Relaxed structures: Sc3GaN

One point defect at a time was put into Sc3GaN: N vacancy; Ga-on-N antisite; N-on-Ga antisite. The perfect cell has 35 atoms. Its lattice was held, and the atoms relaxed.

Sc3GaN (Pm-3m), relaxed in r2SCAN:
{"group": "Pm-3m", "cell": {"a": 4.369}, "sites": [["Ga", "1a", 0, 0, 0], ["N", "1b", 0.5, 0.5, 0.5], ["Sc", "3c", 0, 0.5, 0.5]]}

A neutral N vacancy in Sc3GaN (Pm-3m), 35-atom cell, relaxed in r2SCAN:
{"group": "R-3", "cell": {"a": 16.347, "c": 7.567}, "sites": [["Ga", "3b", 0, 0, 0.5], ["Ga", "18f", 0.0474, 0.8102, 0.166], ["N", "18f", 0.0476, 0.8094, 0.6663], ["Sc", "9d", 0, 0.5, 0.5], ["Sc", "18f", 0.0235, 0.4044, 0.8332], ["Sc", "18f", 0.0239, 0.9031, 0.8308], ["Sc", "18f", 0.0717, 0.2147, 0.4997]]}

A neutral N vacancy in Sc3GaN (Pm-3m), 35-atom cell, relaxed in PBEsol:
{"group": "R-3", "cell": {"a": 16.221, "c": 7.509}, "sites": [["Ga", "3b", 0, 0, 0.5], ["Ga", "18f", 0.0475, 0.81, 0.1662], ["N", "18f", 0.0476, 0.8096, 0.6667], ["Sc", "9d", 0, 0.5, 0.5], ["Sc", "18f", 0.0236, 0.4045, 0.8329], ["Sc", "18f", 0.024, 0.9032, 0.831], ["Sc", "18f", 0.0716, 0.2146, 0.4997]]}

A neutral Ga-on-N antisite in Sc3GaN (Pm-3m), 35-atom cell, relaxed in r2SCAN:
{"group": "R-3", "cell": {"a": 16.347, "c": 7.567}, "sites": [["Ga", "3a", 0, 0, 0], ["Ga", "3b", 0, 0, 0.5], ["Ga", "18f", 0.0475, 0.8104, 0.1654], ["N", "18f", 0.0497, 0.8062, 0.6579], ["Sc", "9d", 0, 0.5, 0.5], ["Sc", "18f", 0.0237, 0.4031, 0.8385], ["Sc", "18f", 0.0261, 0.8973, 0.8178], ["Sc", "18f", 0.0723, 0.2178, 0.5]]}

A neutral Ga-on-N antisite in Sc3GaN (Pm-3m), 35-atom cell, relaxed in PBEsol:
{"group": "R-3", "cell": {"a": 16.221, "c": 7.509}, "sites": [["Ga", "3a", 0, 0, 0], ["Ga", "3b", 0, 0, 0.5], ["Ga", "18f", 0.0474, 0.8107, 0.165], ["N", "18f", 0.0498, 0.8061, 0.6574], ["Sc", "9d", 0, 0.5, 0.5], ["Sc", "18f", 0.0238, 0.403, 0.8388], ["Sc", "18f", 0.0261, 0.8969, 0.8172], ["Sc", "18f", 0.0723, 0.2178, 0.5001]]}

A neutral N-on-Ga antisite in Sc3GaN (Pm-3m), 35-atom cell, relaxed in r2SCAN:
35
Lattice="4.369 -4.369 -4.369 -4.369 0 -8.738 0 8.738 -4.369" pbc="T T T"
Sc -0.008 2.167 -15.264
N -2.179 6.545 -15.236
Sc -2.121 2.233 -13.051
Ga -0.005 4.375 -13.063
Ga 0.004 -0.025 -13.048
Sc -2.116 6.512 -13.035
Sc 0.001 -2.137 -10.859
Sc -2.254 0.007 -10.891
Sc 2.201 0.005 -10.852
N -2.178 2.193 -10.857
Sc -0.006 2.169 -10.865
N 2.165 2.175 -10.858
Sc -2.186 4.367 -10.863
Sc 2.233 4.362 -10.907
N -2.195 6.556 -10.865
Sc -0.005 6.547 -10.8
Sc 2.112 -2.122 -8.67
Ga -0.039 0.001 -8.671
Sc 2.092 2.131 -8.662
Sc -2.128 2.234 -8.664
Ga 0.014 4.359 -8.669
Sc -2.25 6.495 -8.685
N 2.177 -2.183 -6.487
N -2.194 2.19 -6.488
N 2.179 2.188 -6.493
Sc 2.124 4.367 -6.484
Sc -0.014 6.627 -6.507
Sc -2.16 0.003 -6.437
Sc 2.182 -0.002 -6.432
Sc -0.008 2.173 -6.41
Ga -0.005 -0.003 -4.394
Sc 2.204 -2.215 -4.309
Ga -0.008 4.404 -4.302
N -0.01 0.007 -2.202
Sc 0.002 2.128 -2.172

A neutral N-on-Ga antisite in Sc3GaN (Pm-3m), 35-atom cell, relaxed in PBEsol:
35
Lattice="4.3353 -4.3353 -4.3353 -4.3353 0 -8.6706 0 8.6706 -4.3353" pbc="T T T"
Sc -0.008 2.148 -15.131
N -2.16 6.492 -15.12
Ga -0.006 4.342 -12.96
Ga 0.003 -0.026 -12.949
Sc -2.112 2.211 -12.949
Sc -2.107 6.467 -12.935
Sc 0 -2.119 -10.763
Sc -2.233 0.005 -10.815
Sc 2.184 0.004 -10.77
N -2.161 2.176 -10.773
Sc -0.006 2.154 -10.781
N 2.15 2.158 -10.774
Sc -2.171 4.334 -10.781
Sc 2.213 4.33 -10.831
N -2.18 6.508 -10.781
Sc -0.005 6.495 -10.725
Sc 2.103 -2.106 -8.604
Ga -0.037 0.002 -8.604
Sc 2.082 2.119 -8.598
Sc -2.115 2.213 -8.6
Ga 0.015 4.325 -8.603
Sc -2.226 6.445 -8.617
Sc -0.012 6.57 -6.465
N 2.158 -2.163 -6.439
Sc -2.143 0.002 -6.377
Sc 2.167 -0.001 -6.386
N -2.179 2.169 -6.441
Sc -0.008 2.158 -6.371
N 2.164 2.174 -6.444
Sc 2.108 4.334 -6.42
Ga -0.004 -0.003 -4.359
Sc 2.184 -2.197 -4.278
Ga -0.009 4.368 -4.27
N -0.01 0.006 -2.169
Sc 0 2.114 -2.157
